Relaxed structures: Co4N

Biaxial strain was applied to Co4N in the (001) plane. Positive strain is tensile. The atoms and the rest of the lattice relaxed, so that the only stress is the imposed one.

Co4N (Pm-3m), spin-polarized, relaxed in rVV10 (VASP):
{"group": "Pm-3m", "cell": {"a": 3.749}, "sites": [["Co", "1a", 0, 0, 0], ["Co", "3c", 0, 0.5, 0.5], ["N", "1b", 0.5, 0.5, 0.5]]}

Co4N (Pm-3m), +0.8% biaxial strain in the (001) plane, spin-polarized, relaxed in r2SCAN (our DFT code):
{"group": "P4/mmm", "cell": {"a": 3.734, "c": 3.686}, "sites": [["Co", "1a", 0, 0, 0], ["Co", "1c", 0.5, 0.5, 0], ["Co", "2e", 0, 0.5, 0.5], ["N", "1d", 0.5, 0.5, 0.5]]}

Co4N (Pm-3m), +0.8% biaxial strain in the (001) plane, spin-polarized, relaxed in PBEsol (our DFT code):
{"group": "P4/mmm", "cell": {"a": 3.699, "c": 3.651}, "sites": [["Co", "1a", 0, 0, 0], ["Co", "1c", 0.5, 0.5, 0], ["Co", "2e", 0, 0.5, 0.5], ["N", "1d", 0.5, 0.5, 0.5]]}

Co4N (Pm-3m), +0.8% biaxial strain in the (001) plane, spin-polarized, relaxed in rVV10 (VASP):
{"group": "P4/mmm", "cell": {"a": 3.779, "c": 3.728}, "sites": [["Co", "1a", 0, 0, 0], ["Co", "1c", 0.5, 0.5, 0], ["Co", "2e", 0, 0.5, 0.5], ["N", "1d", 0.5, 0.5, 0.5]]}

Co4N (Pm-3m), +0.8% biaxial strain in the (001) plane, spin-polarized, relaxed in r2SCAN+rVV10 (our DFT code):
{"group": "P4/mmm", "cell": {"a": 3.723, "c": 3.676}, "sites": [["Co", "1a", 0, 0, 0], ["Co", "1c", 0.5, 0.5, 0], ["Co", "2e", 0, 0.5, 0.5], ["N", "1d", 0.5, 0.5, 0.5]]}

Co4N (Pm-3m), +1.6% biaxial strain in the (001) plane, spin-polarized, relaxed in r2SCAN (our DFT code):
{"group": "P4/mmm", "cell": {"a": 3.763, "c": 3.669}, "sites": [["Co", "1a", 0, 0, 0], ["Co", "1c", 0.5, 0.5, 0], ["Co", "2e", 0, 0.5, 0.5], ["N", "1d", 0.5, 0.5, 0.5]]}

Co4N (Pm-3m), +1.6% biaxial strain in the (001) plane, spin-polarized, relaxed in PBEsol (our DFT code):
{"group": "P4/mmm", "cell": {"a": 3.729, "c": 3.634}, "sites": [["Co", "1a", 0, 0, 0], ["Co", "1c", 0.5, 0.5, 0], ["Co", "2e", 0, 0.5, 0.5], ["N", "1d", 0.5, 0.5, 0.5]]}

Co4N (Pm-3m), +1.6% biaxial strain in the (001) plane, spin-polarized, relaxed in rVV10 (VASP):
{"group": "P4/mmm", "cell": {"a": 3.809, "c": 3.707}, "sites": [["Co", "1a", 0, 0, 0], ["Co", "1c", 0.5, 0.5, 0], ["Co", "2e", 0, 0.5, 0.5], ["N", "1d", 0.5, 0.5, 0.5]]}

Co4N (Pm-3m), +1.6% biaxial strain in the (001) plane, spin-polarized, relaxed in r2SCAN+rVV10 (our DFT code):
{"group": "P4/mmm", "cell": {"a": 3.752, "c": 3.658}, "sites": [["Co", "1a", 0, 0, 0], ["Co", "1c", 0.5, 0.5, 0], ["Co", "2e", 0, 0.5, 0.5], ["N", "1d", 0.5, 0.5, 0.5]]}

Co4N (Pm-3m), +2.4% biaxial strain in the (001) plane, spin-polarized, relaxed in r2SCAN (our DFT code):
{"group": "P4/mmm", "cell": {"a": 3.793, "c": 3.652}, "sites": [["Co", "1a", 0, 0, 0], ["Co", "1c", 0.5, 0.5, 0], ["Co", "2e", 0, 0.5, 0.5], ["N", "1d", 0.5, 0.5, 0.5]]}

Co4N (Pm-3m), +2.4% biaxial strain in the (001) plane, spin-polarized, relaxed in PBEsol (our DFT code):
{"group": "P4/mmm", "cell": {"a": 3.758, "c": 3.617}, "sites": [["Co", "1a", 0, 0, 0], ["Co", "1c", 0.5, 0.5, 0], ["Co", "2e", 0, 0.5, 0.5], ["N", "1d", 0.5, 0.5, 0.5]]}

Co4N (Pm-3m), +2.4% biaxial strain in the (001) plane, spin-polarized, relaxed in rVV10 (VASP):
{"group": "P4/mmm", "cell": {"a": 3.839, "c": 3.688}, "sites": [["Co", "1a", 0, 0, 0], ["Co", "1c", 0.5, 0.5, 0], ["Co", "2e", 0, 0.5, 0.5], ["N", "1d", 0.5, 0.5, 0.5]]}

Co4N (Pm-3m), +2.4% biaxial strain in the (001) plane, spin-polarized, relaxed in r2SCAN+rVV10 (our DFT code):
{"group": "P4/mmm", "cell": {"a": 3.782, "c": 3.641}, "sites": [["Co", "1a", 0, 0, 0], ["Co", "1c", 0.5, 0.5, 0], ["Co", "2e", 0, 0.5, 0.5], ["N", "1d", 0.5, 0.5, 0.5]]}

Co4N (Pm-3m), +2.4% biaxial strain in the (001) plane, other dimensions held, spin-polarized, relaxed in r2SCAN (our DFT code):
{"group": "P4/mmm", "cell": {"a": 3.793, "c": 3.704}, "sites": [["Co", "1a", 0, 0, 0], ["Co", "1c", 0.5, 0.5, 0], ["Co", "2e", 0, 0.5, 0.5], ["N", "1d", 0.5, 0.5, 0.5]]}

Co4N (Pm-3m), +2.4% biaxial strain in the (001) plane, other dimensions held, spin-polarized, relaxed in PBEsol (our DFT code):
{"group": "P4/mmm", "cell": {"a": 3.758, "c": 3.67}, "sites": [["Co", "1a", 0, 0, 0], ["Co", "1c", 0.5, 0.5, 0], ["Co", "2e", 0, 0.5, 0.5], ["N", "1d", 0.5, 0.5, 0.5]]}

Co4N (Pm-3m), +2.4% biaxial strain in the (001) plane, other dimensions held, spin-polarized, relaxed in rVV10 (VASP):
{"group": "P4/mmm", "cell": {"a": 3.839, "c": 3.749}, "sites": [["Co", "1a", 0, 0, 0], ["Co", "1c", 0.5, 0.5, 0], ["Co", "2e", 0, 0.5, 0.5], ["N", "1d", 0.5, 0.5, 0.5]]}

Co4N (Pm-3m), +2.4% biaxial strain in the (001) plane, other dimensions held, spin-polarized, relaxed in r2SCAN+rVV10 (our DFT code):
{"group": "P4/mmm", "cell": {"a": 3.782, "c": 3.693}, "sites": [["Co", "1a", 0, 0, 0], ["Co", "1c", 0.5, 0.5, 0], ["Co", "2e", 0, 0.5, 0.5], ["N", "1d", 0.5, 0.5, 0.5]]}
